Relaxed point defects in CuC2N2S2 (P-1)

Each is one defect in a periodic cell, named by the atoms that it adds and removes. Nearby atoms may have rearranged, and its site needn't be the most stable one. Unless it was free, the lattice is the bulk crystal's, which may come from another functional.

One Cu vacancy (C24Cu11N24S24, net moment 1 μB), relaxed in r2SCAN+rVV10:
83
Lattice="-3.4021 -10.3984 0.1185 6.3805 -15.42 0.1324 -7.4999 -23.8992 12.0753" pbc="T T T"
Cu -1.208 -15.541 0.225
Cu 4.109 -20.877 0.332
N 2.492 -13.885 1.022
N 0.303 -8.671 0.988
N 0.867 -19.108 1.139
N 2.8 -24.572 1.215
N 4.329 -19.23 1.195
N -1.246 -13.92 1.162
C 2.622 -12.761 1.319
C 0.446 -7.55 1.283
C 4.612 -18.128 1.42
C 1.004 -17.984 1.427
S 1.84 -26.958 1.479
C -1.091 -12.796 1.452
C 2.919 -23.461 1.551
S -2.759 -16.388 1.834
S 1.199 -16.417 1.835
S -0.622 -21.6 1.871
S -0.922 -11.237 1.87
S 3.063 -21.898 2.055
S -3.137 -13.616 4.313
S -0.995 -18.765 4.396
S -0.584 -29.133 4.538
S -2.649 -23.974 4.475
S 1.14 -23.916 4.473
S -4.762 -18.861 4.461
C -2.971 -12.052 4.742
C -4.623 -17.283 4.842
C -0.833 -17.195 4.797
C -0.401 -27.563 4.931
C -2.488 -22.407 4.892
C 1.271 -22.346 4.885
N -2.84 -10.931 5.046
N -4.507 -16.15 5.106
N -0.7 -16.069 5.082
N -0.25 -26.436 5.206
N -2.355 -21.285 5.188
N 1.382 -21.22 5.172
Cu -4.579 -14.521 6.034
Cu -6.278 -19.718 6.128
Cu -2.457 -19.653 6.11
Cu -2.072 -30.005 6.238
Cu -4.138 -24.853 6.154
Cu -0.319 -24.816 6.164
N -4.223 -23.226 7.081
N -1.652 -38.723 7.233
N -3.782 -33.598 7.24
N 0.044 -33.513 7.204
N -5.909 -28.432 7.184
N -2.145 -28.372 7.154
C -5.781 -27.301 7.45
C -2 -27.248 7.436
C -4.088 -22.108 7.388
C -1.526 -37.6 7.532
C -3.662 -32.474 7.534
C 0.154 -32.379 7.466
S 0.291 -30.8 7.845
S -5.633 -25.726 7.841
S -1.826 -25.679 7.837
S -3.926 -20.543 7.811
S -1.378 -36.033 7.949
S -3.514 -30.905 7.951
S -5.864 -22.997 10.326
S -3.516 -38.491 10.423
S -3.864 -28.15 10.443
S -7.56 -27.629 10.386
S -5.517 -33.336 10.506
S -1.657 -33.349 10.466
C -4.963 -42.159 10.944
C -7.162 -36.961 10.929
C -3.315 -36.947 10.884
C -9.271 -31.849 10.855
C -5.384 -31.767 10.914
N -9.243 -30.703 11.147
N -4.872 -41.025 11.212
N -7.082 -35.825 11.188
N -3.162 -35.829 11.191
N -5.272 -30.64 11.205
C -7.692 -26.315 11.215
N -7.778 -25.293 11.864
Cu -5.001 -39.356 12.073
Cu -7.23 -34.173 12.081
Cu -3.26 -34.227 12.147
